Relaxed crystal structures

Mg2FeNb2O8 (C2/c), relaxed in r2SCAN+U:
{"group": "C2/c", "cell": {"a": 19.059, "b": 5.988, "c": 5.116, "beta": 90.14}, "sites": [["Mg", "8f", 0.2295, 0.1396, 0.2526], ["Fe", "4e", 0, 0.1544, 0.25], ["Nb", "8f", 0.1165, 0.3305, 0.7594], ["O", "8f", 0.0599, 0.1263, 0.9198], ["O", "8f", 0.0722, 0.3931, 0.4249], ["O", "8f", 0.1883, 0.3958, 0.0443], ["O", "8f", 0.1908, 0.1455, 0.616]]}

Cs4BiFeO6 (Amm2), relaxed in r2SCAN+U:
{"group": "Amm2", "cell": {"a": 5.835, "b": 11.248, "c": 7.766}, "sites": [["Cs", "4d", 0, 0.3396, 0.138], ["Cs", "4e", 0.5, 0.3357, 0.8401], ["Bi", "2a", 0, 0, 0.0637], ["Fe", "2b", 0.5, 0, 0.8993], ["O", "8f", 0.2551, 0.1196, -0.0136], ["O", "2a", 0, 0, 0.3222], ["O", "2b", 0.5, 0, 0.6661]]}

Cs4PbFeO6 (Amm2), relaxed in r2SCAN+U:
{"group": "Amm2", "cell": {"a": 5.777, "b": 11.18, "c": 7.782}, "sites": [["Cs", "4d", 0, 0.3399, 0.155], ["Cs", "4e", 0.5, 0.3377, 0.8531], ["Pb", "2a", 0, 0, 0.0842], ["Fe", "2b", 0.5, 0, 0.9253], ["O", "8f", 0.2707, 0.117, -0.0111], ["O", "2a", 0, 0, 0.3471], ["O", "2b", 0.5, 0, 0.6895]]}

Cs4FeSbO6 (Amm2), relaxed in r2SCAN+U:
{"group": "Amm2", "cell": {"a": 5.701, "b": 11.179, "c": 7.742}, "sites": [["Cs", "4d", 0, 0.3403, 0.146], ["Cs", "4e", 0.5, 0.3358, 0.8452], ["Sb", "2a", 0, 0, 0.0693], ["Fe", "2b", 0.5, 0, 0.9105], ["O", "8f", 0.2444, 0.116, -0.0014], ["O", "2a", 0, 0, 0.3142], ["O", "2b", 0.5, 0, 0.6757]]}

Cs4FeRuO6 (Amm2), relaxed in r2SCAN+U:
{"group": "Amm2", "cell": {"a": 5.661, "b": 10.993, "c": 7.695}, "sites": [["Cs", "4d", 0, 0.3373, 0.146], ["Cs", "4e", 0.5, 0.3355, 0.8351], ["Ru", "2a", 0, 0, 0.0701], ["Fe", "2b", 0.5, 0, 0.9028], ["O", "8f", 0.242, 0.114, -0.0089], ["O", "2a", 0, 0, 0.3001], ["O", "2b", 0.5, 0, 0.6641]]}

Cs4FeRuO6 (C2), relaxed in r2SCAN+U:
{"group": "C2", "cell": {"a": 10.989, "b": 7.72, "c": 5.72, "beta": 84.82}, "sites": [["Cs", "4c", 0.3374, 0.146, -0.0232], ["Cs", "4c", 0.335, 0.8414, 0.4855], ["Ru", "2a", 0, 0.071, 0], ["Fe", "2b", 0, 0.9085, 0.5], ["O", "4c", 0.1114, 0.0231, 0.2598], ["O", "4c", 0.8882, 0.9652, 0.2199], ["O", "2a", 0, 0.3003, 0], ["O", "2b", 0, 0.6704, 0.5]]}

Cs4FeIrO6 (C2), relaxed in r2SCAN+U:
{"group": "C2", "cell": {"a": 11.024, "b": 7.698, "c": 5.84, "beta": 82.31}, "sites": [["Cs", "4c", 0.3361, 0.146, -0.0323], ["Cs", "4c", 0.3376, 0.849, 0.4726], ["Ir", "2a", 0, 0.0655, 0], ["Fe", "2b", 0, 0.9156, 0.5], ["O", "4c", 0.1084, 0.0417, 0.2646], ["O", "4c", 0.8876, 0.9614, 0.2221], ["O", "2a", 0, 0.3034, 0], ["O", "2b", 0, 0.6774, 0.5]]}

Cs4BiFeO6 (Pmmn), relaxed in r2SCAN+U:
{"group": "Pmmn", "origin": 1, "cell": {"a": 5.841, "b": 11.255, "c": 7.75}, "sites": [["Cs", "4e", 0, 0.3404, 0.3977], ["Cs", "4e", 0, 0.1652, 0.8996], ["Bi", "2a", 0, 0, 0.3244], ["Fe", "2b", 0, 0.5, 0.8398], ["O", "8g", 0.2555, 0.1195, 0.2481], ["O", "2a", 0, 0, 0.5835], ["O", "2b", 0, 0.5, 0.0735]]}

Cs4FeRuO6 (Amm2), relaxed in r2SCAN+U:
{"group": "Amm2", "cell": {"a": 6.083, "b": 13.373, "c": 6.852}, "sites": [["Cs", "4d", 0, 0.1571, 0], ["Cs", "4e", 0.5, 0.152, 0.45], ["Fe", "2a", 0, 0, 0.5482], ["Ru", "2b", 0.5, 0, 0.8975], ["O", "4c", 0.2682, 0, 0.7137], ["O", "4d", 0, 0.1205, 0.4283], ["O", "4e", 0.5, 0.1174, 0.0185]]}

Cs4FeRuO6 (P2/c), relaxed in r2SCAN+U:
{"group": "P2/n", "cell": {"a": 10.986, "b": 7.723, "c": 5.723, "beta": 84.75}, "sites": [["Cs", "4g", 0.5868, 0.4012, 0.2352], ["Cs", "4g", 0.5853, 0.0968, 0.7258], ["Ru", "2e", 0.25, 0.3269, 0.25], ["Fe", "2f", 0.25, 0.165, 0.75], ["O", "4g", 0.3616, 0.2788, 0.5093], ["O", "4g", 0.1383, 0.2205, 0.4696], ["O", "2e", 0.25, 0.5562, 0.25], ["O", "2f", 0.25, 0.927, 0.75]]}

Cs4FeRuO6 (P-1), relaxed in r2SCAN+U:
{"group": "P-1", "cell": {"a": 6.684, "b": 8.354, "c": 9.788, "alpha": 81.89, "beta": 71.58, "gamma": 78.11}, "sites": [["Cs", "2i", 0.0106, 0.0283, 0.2934], ["Cs", "2i", 0.0469, 0.5109, 0.8033], ["Cs", "2i", 0.2799, 0.6035, 0.4103], ["Cs", "2i", 0.3525, 0.1068, 0.8601], ["Fe", "2i", 0.4284, 0.1591, 0.457], ["Ru", "2i", 0.4414, 0.6611, 0.9085], ["O", "2i", 0.1773, 0.7596, 0.9963], ["O", "2i", 0.2015, 0.2851, 0.5774], ["O", "2i", 0.3326, 0.2353, 0.1423], ["O", "2i", 0.368, 0.9481, 0.4382], ["O", "2i", 0.4101, 0.72, 0.7082], ["O", "2i", 0.4926, 0.4333, 0.8951]]}
